Relaxed crystal structures

CdCN2 (R-3m), relaxed in B3LYP:
{"group": "R-3m", "cell": {"a": 3.617, "c": 14.58}, "sites": [["Cd", "3a", 0, 0, 0], ["C", "3b", 0, 0, 0.5], ["N", "6c", 0, 0, 0.4161]]}

Cd11Pt(CN2)12 (C2/m), relaxed in B3LYP:
{"group": "C2/m", "cell": {"a": 14.228, "b": 10.827, "c": 9.914, "beta": 120.8}, "sites": [["Cd", "2a", 0, 0, 0], ["Cd", "4g", 0, 0.3331, 0], ["Cd", "4h", 0, 0.1677, 0.5], ["Cd", "4i", 0.2504, 0, 0.7506], ["Cd", "8j", 0.2489, 0.334, 0.7484], ["Pt", "2d", 0, 0.5, 0.5], ["C", "4i", 0.1246, 0, 0.3748], ["C", "4i", 0.3783, 0, 0.1308], ["C", "8j", 0.1234, 0.3361, 0.3758], ["C", "8j", 0.1261, 0.1665, 0.8763], ["N", "4i", 0.1035, 0, 0.4799], ["N", "4i", 0.1458, 0, 0.2697], ["N", "4i", 0.3584, 0, 0.2374], ["N", "4i", 0.3975, 0, 0.0238], ["N", "8j", 0.1017, 0.3368, 0.4808], ["N", "8j", 0.1051, 0.1667, 0.9816], ["N", "8j", 0.1452, 0.3348, 0.2715], ["N", "8j", 0.1471, 0.1662, 0.7711]]}

Cd11Pt(CN2)12 (C2/m), no spin, relaxed in B3LYP:
{"group": "C2/m", "cell": {"a": 14.233, "b": 10.686, "c": 9.966, "beta": 119.41}, "sites": [["Cd", "2a", 0, 0, 0], ["Cd", "4g", 0, 0.3366, 0], ["Cd", "4h", 0, 0.1705, 0.5], ["Cd", "4i", 0.2463, 0, 0.7383], ["Cd", "8j", 0.2501, 0.3348, 0.7547], ["Pt", "2d", 0, 0.5, 0.5], ["C", "4i", 0.1222, 0, 0.3715], ["C", "4i", 0.3505, 0, 0.0795], ["C", "8j", 0.1231, 0.3455, 0.389], ["C", "8j", 0.1213, 0.1711, 0.8708], ["N", "4i", 0.1027, 0, 0.4785], ["N", "4i", 0.1419, 0, 0.2654], ["N", "4i", 0.3106, 0, 0.161], ["N", "4i", 0.3895, 0, -0.0081], ["N", "8j", 0.0976, 0.356, 0.4914], ["N", "8j", 0.0997, 0.1738, 0.9753], ["N", "8j", 0.1501, 0.3314, 0.2924], ["N", "8j", 0.143, 0.1683, 0.766]]}

Cd11V(CN2)12 (C2/m), relaxed in B3LYP:
{"group": "C2/m", "cell": {"a": 14.196, "b": 10.784, "c": 9.917, "beta": 120.96}, "sites": [["Cd", "2a", 0, 0, 0], ["Cd", "4g", 0, 0.3331, 0], ["Cd", "4h", 0, 0.1695, 0.5], ["Cd", "4i", 0.2508, 0, 0.751], ["Cd", "8j", 0.2475, 0.3348, 0.7463], ["V", "2d", 0, 0.5, 0.5], ["C", "4i", 0.1251, 0, 0.3744], ["C", "4i", 0.3804, 0, 0.1329], ["C", "8j", 0.1222, 0.3383, 0.3742], ["C", "8j", 0.1258, 0.1669, 0.8749], ["N", "4i", 0.1034, 0, 0.4787], ["N", "4i", 0.1467, 0, 0.2696], ["N", "4i", 0.365, 0, 0.2435], ["N", "4i", 0.3964, 0, 0.0228], ["N", "8j", 0.0979, 0.3444, 0.4759], ["N", "8j", 0.1058, 0.1662, 0.9809], ["N", "8j", 0.146, 0.1673, 0.7688], ["N", "8j", 0.1462, 0.3328, 0.2722]]}

Cd11Ga(CN2)12 (C2/m), relaxed in B3LYP:
{"group": "C2/m", "cell": {"a": 14.243, "b": 10.809, "c": 9.928, "beta": 121.01}, "sites": [["Cd", "2a", 0, 0, 0], ["Cd", "4g", 0, 0.3329, 0], ["Cd", "4h", 0, 0.1677, 0.5], ["Cd", "4i", 0.251, 0, 0.7516], ["Cd", "8j", 0.2487, 0.334, 0.7478], ["Ga", "2d", 0, 0.5, 0.5], ["C", "4i", 0.1248, 0, 0.3752], ["C", "4i", 0.3781, 0, 0.1312], ["C", "8j", 0.1237, 0.3353, 0.3752], ["C", "8j", 0.1258, 0.1665, 0.8759], ["N", "4i", 0.1034, 0, 0.4798], ["N", "4i", 0.1462, 0, 0.2706], ["N", "4i", 0.3586, 0, 0.2381], ["N", "4i", 0.3988, 0, 0.0259], ["N", "8j", 0.1, 0.3383, 0.4779], ["N", "8j", 0.1049, 0.1666, 0.9811], ["N", "8j", 0.1468, 0.1665, 0.7709], ["N", "8j", 0.1468, 0.3331, 0.2724]]}

KCd11(CN2)12 (C2/m), relaxed in B3LYP:
{"group": "C2/m", "cell": {"a": 14.372, "b": 10.93, "c": 9.984, "beta": 120.64}, "sites": [["K", "2a", 0, 0, 0], ["Cd", "2d", 0, 0.5, 0.5], ["Cd", "4g", 0, 0.335, 0], ["Cd", "4h", 0, 0.1638, 0.5], ["Cd", "4i", 0.2487, 0, 0.7512], ["Cd", "8j", 0.2475, 0.3317, 0.747], ["C", "4i", 0.1382, 0, 0.3905], ["C", "4i", 0.3758, 0, 0.1225], ["C", "8j", 0.1231, 0.3342, 0.3749], ["C", "8j", 0.1308, 0.1789, 0.8754], ["N", "4i", 0.1057, 0, 0.4832], ["N", "4i", 0.1708, 0, 0.2996], ["N", "4i", 0.3559, 0, 0.2277], ["N", "4i", 0.3957, 0, 0.0166], ["N", "8j", 0.1001, 0.3334, 0.4774], ["N", "8j", 0.117, 0.1906, 0.9847], ["N", "8j", 0.1451, 0.1672, 0.7641], ["N", "8j", 0.1459, 0.3344, 0.2725]]}

Cd11Pd(CN2)12 (C2/m), relaxed in B3LYP:
{"group": "C2/m", "cell": {"a": 14.225, "b": 10.815, "c": 9.922, "beta": 120.86}, "sites": [["Cd", "2a", 0, 0, 0], ["Cd", "4g", 0, 0.333, 0], ["Cd", "4h", 0, 0.1683, 0.5], ["Cd", "4i", 0.2503, 0, 0.7505], ["Cd", "8j", 0.2484, 0.3344, 0.7479], ["Pd", "2d", 0, 0.5, 0.5], ["C", "4i", 0.1246, 0, 0.3748], ["C", "4i", 0.3784, 0, 0.1308], ["C", "8j", 0.1233, 0.3364, 0.3754], ["C", "8j", 0.1261, 0.1665, 0.8762], ["N", "4i", 0.1034, 0, 0.4796], ["N", "4i", 0.1458, 0, 0.2697], ["N", "4i", 0.3585, 0, 0.2371], ["N", "4i", 0.3976, 0, 0.0239], ["N", "8j", 0.1016, 0.3373, 0.48], ["N", "8j", 0.1053, 0.1666, 0.9815], ["N", "8j", 0.1453, 0.3348, 0.2713], ["N", "8j", 0.1469, 0.1664, 0.7709]]}

NaCd11(CN2)12 (C2/m), relaxed in B3LYP:
{"group": "C2/m", "cell": {"a": 14.285, "b": 10.832, "c": 9.971, "beta": 120.9}, "sites": [["Na", "2a", 0, 0, 0], ["Cd", "2d", 0, 0.5, 0.5], ["Cd", "4g", 0, 0.3316, 0], ["Cd", "4h", 0, 0.165, 0.5], ["Cd", "4i", 0.2485, 0, 0.7493], ["Cd", "8j", 0.2491, 0.1663, 0.2481], ["C", "4i", 0.1306, 0, 0.3801], ["C", "4i", 0.3759, 0, 0.1234], ["C", "8j", 0.1245, 0.3341, 0.3756], ["C", "8j", 0.1274, 0.1724, 0.8744], ["N", "4i", 0.1042, 0, 0.4798], ["N", "4i", 0.1564, 0, 0.2814], ["N", "4i", 0.3557, 0, 0.2287], ["N", "4i", 0.3961, 0, 0.018], ["N", "8j", 0.1028, 0.3338, 0.4796], ["N", "8j", 0.109, 0.1768, 0.9803], ["N", "8j", 0.146, 0.1676, 0.7665], ["N", "8j", 0.1461, 0.3341, 0.2718]]}

Cd11Ti(CN2)12 (C2/m), relaxed in B3LYP:
{"group": "C2/m", "cell": {"a": 14.218, "b": 10.791, "c": 9.942, "beta": 121.04}, "sites": [["Cd", "2a", 0, 0, 0], ["Cd", "4g", 0, 0.333, 0], ["Cd", "4h", 0, 0.169, 0.5], ["Cd", "4i", 0.2505, 0, 0.7504], ["Cd", "8j", 0.2477, 0.3346, 0.7472], ["Ti", "2d", 0, 0.5, 0.5], ["C", "4i", 0.1255, 0, 0.3742], ["C", "4i", 0.3788, 0, 0.1299], ["C", "8j", 0.1232, 0.3367, 0.3733], ["C", "8j", 0.1251, 0.1669, 0.8736], ["N", "4i", 0.1036, 0, 0.478], ["N", "4i", 0.1472, 0, 0.2697], ["N", "4i", 0.3637, 0, 0.2403], ["N", "4i", 0.3957, 0, 0.0209], ["N", "8j", 0.0988, 0.3431, 0.4743], ["N", "8j", 0.1054, 0.1658, 0.9796], ["N", "8j", 0.1451, 0.1678, 0.7676], ["N", "8j", 0.1469, 0.3318, 0.2711]]}

PbCd11(CN2)12 (C2/m), relaxed in B3LYP:
{"group": "C2/m", "cell": {"a": 14.361, "b": 10.957, "c": 9.976, "beta": 120.57}, "sites": [["Pb", "2a", 0, 0, 0], ["Cd", "2d", 0, 0.5, 0.5], ["Cd", "4g", 0, 0.3376, 0], ["Cd", "4h", 0, 0.1652, 0.5], ["Cd", "4i", 0.2505, 0, 0.7518], ["Cd", "8j", 0.2458, 0.3309, 0.7439], ["C", "4i", 0.1339, 0, 0.3865], ["C", "4i", 0.3749, 0, 0.1242], ["C", "8j", 0.1235, 0.3335, 0.3741], ["C", "8j", 0.1291, 0.1744, 0.8756], ["N", "4i", 0.1058, 0, 0.4837], ["N", "4i", 0.1612, 0, 0.2886], ["N", "4i", 0.3546, 0, 0.2291], ["N", "4i", 0.3951, 0, 0.0185], ["N", "8j", 0.1013, 0.3329, 0.4776], ["N", "8j", 0.1126, 0.1814, 0.9841], ["N", "8j", 0.1453, 0.1665, 0.7665], ["N", "8j", 0.1455, 0.3336, 0.2706]]}

Cd11In(CN2)12 (C2/m), relaxed in B3LYP:
{"group": "C2/m", "cell": {"a": 14.308, "b": 10.897, "c": 9.956, "beta": 120.71}, "sites": [["Cd", "2a", 0, 0, 0], ["Cd", "4g", 0, 0.334, 0], ["Cd", "4h", 0, 0.1648, 0.5], ["Cd", "4i", 0.2496, 0, 0.749], ["Cd", "8j", 0.2483, 0.1676, 0.2474], ["In", "2d", 0, 0.5, 0.5], ["C", "4i", 0.125, 0, 0.3753], ["C", "4i", 0.3706, 0, 0.1198], ["C", "8j", 0.1245, 0.1665, 0.8749], ["C", "8j", 0.127, 0.3295, 0.3759], ["N", "4i", 0.1043, 0, 0.4806], ["N", "4i", 0.1456, 0, 0.2704], ["N", "4i", 0.3477, 0, 0.2228], ["N", "4i", 0.395, 0, 0.0185], ["N", "8j", 0.1029, 0.1669, 0.9792], ["N", "8j", 0.1073, 0.3274, 0.4821], ["N", "8j", 0.1459, 0.1664, 0.7706], ["N", "8j", 0.1459, 0.3331, 0.2691]]}
